Relaxed structures: In(101) on TiO2-ended BaTiO3(001) (cubic perovskite structure)

The metal film is strained to fit the substrate, and the learned potential PET-MAD placed it. DFT then relaxed the substrate's upper half and the film's two nearest planes, with the rest of the film rigid.

The substrate's slab alone (15 Ba, 45 O and 15 Ti atoms), relaxed in r2SCAN+rVV10:
75
Lattice="3.9824 3.9824 0 -7.9648 11.9472 0 0 0 32.2683" pbc="T T F"
Ba 0.006 0.007 5.522
O 1.987 1.987 5.5
Ba 0.006 3.989 5.522
O -1.995 5.97 5.5
O 1.987 5.97 5.5
Ba -3.976 7.972 5.522
Ba 0.006 7.972 5.522
O -5.978 9.952 5.5
O -1.995 9.952 5.5
Ba -3.976 11.954 5.522
O -0.008 1.987 7.413
Ti 2.004 2.006 7.386
O -1.995 3.974 7.413
O 1.987 3.974 7.413
Ti -1.978 5.988 7.386
O -0.008 5.969 7.413
Ti 2.004 5.988 7.386
O -1.995 7.957 7.413
Ti -5.96 9.97 7.386
O -3.99 9.952 7.413
Ti -1.978 9.97 7.386
O -0.008 9.952 7.413
O -5.978 11.939 7.413
O -1.995 11.939 7.413
O -3.99 13.934 7.413
Ba 0 0 9.457
O 1.991 1.991 9.457
Ba 0 3.982 9.457
O -1.991 5.974 9.457
O 1.991 5.974 9.457
Ba -3.982 7.965 9.457
Ba 0 7.965 9.457
O -5.974 9.956 9.457
O -1.991 9.956 9.457
Ba -3.982 11.947 9.457
O -0.052 2.018 11.435
O -2.019 4.031 11.435
O 1.963 4.033 11.435
Ti -1.923 5.906 11.412
Ti 2.059 5.906 11.412
O -0.052 6 11.435
O -2.019 8.015 11.435
Ti -5.907 9.886 11.412
Ti -1.924 9.887 11.412
O -4.032 9.983 11.435
O -0.051 9.983 11.435
O -6.001 11.999 11.435
O -2.018 11.999 11.435
Ti -5.907 13.869 11.412
O -4.032 13.966 11.435
O 1.966 2.015 13.444
O -2.016 5.997 13.444
O 1.967 5.997 13.444
O -5.998 9.98 13.444
O -2.015 9.98 13.443
Ba 0.015 3.967 13.521
Ba -3.967 7.95 13.521
Ba 0.015 7.949 13.521
Ba -7.95 11.932 13.521
Ba -3.968 11.932 13.521
Ti -1.918 5.899 15.318
Ti 2.065 5.898 15.318
Ti -5.901 9.882 15.318
Ti -1.917 9.882 15.318
Ti -5.901 13.864 15.318
O -0.102 2.053 15.443
O -2.054 4.085 15.443
O 1.929 4.085 15.443
O -0.103 6.035 15.443
O -2.054 8.068 15.443
O -4.085 10.018 15.443
O -0.102 10.018 15.443
O -6.037 12.049 15.443
O -2.054 12.05 15.443
O -4.086 14 15.443

The strained film alone (36 In atoms), relaxed in r2SCAN+rVV10:
36
Lattice="3.9824 3.9824 0 -7.9648 11.9472 0 0 0 32.2683" pbc="T T F"
In -0.539 2.658 18.081
In 2.529 3.535 18.087
In -2.742 4.865 18.1
In 0.359 5.772 18.091
In -1.877 7.969 18.076
In -4.116 10.152 18.073
In -1.001 11.041 18.098
In -6.318 12.373 18.086
In -3.227 13.258 18.094
In -0.622 2.623 21.072
In 2.481 3.509 21.094
In -2.827 4.84 21.102
In 0.271 5.722 21.078
In -1.935 7.944 21.059
In -4.149 10.156 21.053
In -1.046 11.045 21.105
In -6.368 12.363 21.061
In -3.268 13.247 21.101
In 0.24 1.353 23.89
In -1.972 3.565 23.89
In 1.125 4.45 23.89
In -1.087 6.663 23.89
In -3.3 8.875 23.89
In -0.202 9.76 23.89
In -5.512 11.088 23.89
In -2.415 11.973 23.89
In -4.627 14.185 23.89
In 1.439 2.551 26.589
In -0.774 4.764 26.589
In 2.324 5.649 26.589
In -2.986 6.976 26.589
In 0.111 7.861 26.589
In -5.199 9.189 26.589
In -2.101 10.074 26.589
In -7.411 11.401 26.589
In -4.313 12.286 26.589

The substrate's slab alone (15 Ba, 45 O and 15 Ti atoms), relaxed in r2SCAN+rVV10:
75
Lattice="3.9824 3.9824 0 -7.9648 11.9472 0 0 0 32.2683" pbc="T T F"
Ba 0.006 0.007 5.522
O 1.987 1.987 5.5
Ba 0.006 3.989 5.522
O -1.995 5.97 5.5
O 1.987 5.97 5.5
Ba -3.976 7.972 5.522
Ba 0.006 7.972 5.522
O -5.978 9.952 5.5
O -1.995 9.952 5.5
Ba -3.976 11.954 5.522
O -0.008 1.987 7.413
Ti 2.004 2.006 7.386
O -1.995 3.974 7.413
O 1.987 3.974 7.413
Ti -1.978 5.988 7.386
O -0.008 5.969 7.413
Ti 2.004 5.988 7.386
O -1.995 7.957 7.413
Ti -5.96 9.97 7.386
O -3.99 9.952 7.413
Ti -1.978 9.97 7.386
O -0.008 9.952 7.413
O -5.978 11.939 7.413
O -1.995 11.939 7.413
O -3.99 13.934 7.413
Ba 0 0 9.457
O 1.991 1.991 9.457
Ba 0 3.982 9.457
O -1.991 5.974 9.457
O 1.991 5.974 9.457
Ba -3.982 7.965 9.457
Ba 0 7.965 9.457
O -5.974 9.956 9.457
O -1.991 9.956 9.457
Ba -3.982 11.947 9.457
O -0.005 1.992 11.428
O -1.993 3.987 11.428
O 1.989 3.987 11.428
Ti -1.984 5.966 11.405
O -0.005 5.975 11.428
Ti 1.998 5.966 11.405
O -1.993 7.97 11.428
Ti -5.966 9.948 11.405
Ti -1.984 9.948 11.405
O -3.988 9.957 11.428
O -0.005 9.957 11.428
O -5.976 11.952 11.428
O -1.993 11.952 11.428
Ti -5.966 13.931 11.405
O -3.988 13.94 11.428
O 1.979 2.003 13.433
O -2.004 5.985 13.433
O 1.979 5.985 13.433
O -5.986 9.967 13.433
O -2.004 9.968 13.433
Ba 0.011 3.971 13.506
Ba -3.972 7.953 13.506
Ba 0.011 7.953 13.506
Ba -7.954 11.936 13.506
Ba -3.972 11.936 13.506
Ti -1.914 5.895 15.31
Ti 2.069 5.895 15.31
Ti -5.896 9.877 15.31
Ti -1.914 9.877 15.31
Ti -5.896 13.86 15.31
O -0.1 2.05 15.434
O -2.051 4.081 15.434
O 1.931 4.081 15.434
O -0.1 6.033 15.434
O -2.051 8.064 15.434
O -4.082 10.015 15.434
O -0.1 10.015 15.434
O -6.034 12.046 15.434
O -2.051 12.046 15.434
O -4.083 13.998 15.434

The strained film alone (36 In atoms), relaxed in r2SCAN+rVV10:
36
Lattice="3.9824 3.9824 0 -7.9648 11.9472 0 0 0 32.2683" pbc="T T F"
In -1.199 2.017 17.392
In 1.899 2.903 17.392
In -0.314 5.115 17.392
In -2.526 7.327 17.392
In 0.571 8.212 17.392
In -4.739 9.54 17.392
In -1.641 10.425 17.392
In -6.951 11.752 17.392
In -3.854 12.637 17.392
In 0.018 3.229 20.232
In 3.115 4.114 20.232
In -2.195 5.442 20.232
In 0.903 6.327 20.232
In -4.407 7.654 20.232
In -1.31 8.539 20.232
In -3.522 10.752 20.232
In -5.735 12.964 20.232
In -2.637 13.849 20.232
In 0.335 1.338 23.031
In -1.877 3.55 23.031
In 1.22 4.435 23.031
In -0.992 6.648 23.031
In -3.205 8.86 23.031
In -0.107 9.745 23.031
In -5.417 11.073 23.031
In -2.32 11.958 23.031
In -4.532 14.17 23.031
In 1.534 2.536 25.731
In -0.679 4.749 25.731
In 2.419 5.634 25.731
In -2.891 6.961 25.731
In 0.206 7.846 25.731
In -5.104 9.174 25.731
In -2.006 10.059 25.731
In -7.316 11.386 25.731
In -4.218 12.271 25.731
